Relaxed crystal structures

Sc2Ni2B3C2 (I4/mmm), relaxed in r2SCAN:
{"group": "I4/mmm", "cell": {"a": 3.35, "c": 16.832}, "sites": [["Sc", "4e", 0, 0, 0.1143], ["Ni", "4d", 0, 0.5, 0.25], ["B", "4e", 0, 0, 0.3249], ["C", "4e", 0, 0, 0.415], ["B", "2b", 0, 0, 0.5]]}

Sc2Ni2B2C3 (I4/mmm), relaxed in r2SCAN:
{"group": "I4/mmm", "cell": {"a": 3.368, "c": 16.446}, "sites": [["Sc", "4e", 0, 0, 0.1162], ["Ni", "4d", 0, 0.5, 0.25], ["B", "4e", 0, 0, 0.3259], ["C", "4e", 0, 0, 0.4195], ["C", "2b", 0, 0, 0.5]]}

Ti2Ni2B3C2 (I4/mmm), relaxed in PBE:
{"group": "I4/mmm", "cell": {"a": 3.232, "c": 16.945}, "sites": [["Ti", "4e", 0, 0, 0.1146], ["Ni", "4d", 0, 0.5, 0.25], ["B", "4e", 0, 0, 0.3254], ["C", "4e", 0, 0, 0.4152], ["B", "2b", 0, 0, 0.5]]}

Mg2Ni2B3C2 (I4/mmm), relaxed in PBE:
{"group": "I4/mmm", "cell": {"a": 3.371, "c": 16.719}, "sites": [["Mg", "4e", 0, 0, 0.1118], ["Ni", "4d", 0, 0.5, 0.25], ["B", "4e", 0, 0, 0.3256], ["C", "4e", 0, 0, 0.4145], ["B", "2b", 0, 0, 0.5]]}

LaNi2B2C2 (I4/mmm), relaxed in PBE:
{"group": "I4/mmm", "cell": {"a": 3.754, "c": 11.839}, "sites": [["La", "2a", 0, 0, 0], ["Ni", "4d", 0, 0.5, 0.25], ["B", "4e", 0, 0, 0.3203], ["C", "4e", 0, 0, 0.4444]]}

BaNi2B2C2 (I4/mmm), relaxed in PBE:
{"group": "I4/mmm", "cell": {"a": 3.946, "c": 11.403}, "sites": [["Ba", "2a", 0, 0, 0], ["Ni", "4d", 0, 0.5, 0.25], ["B", "4e", 0, 0, 0.3127], ["C", "4e", 0, 0, 0.4434]]}
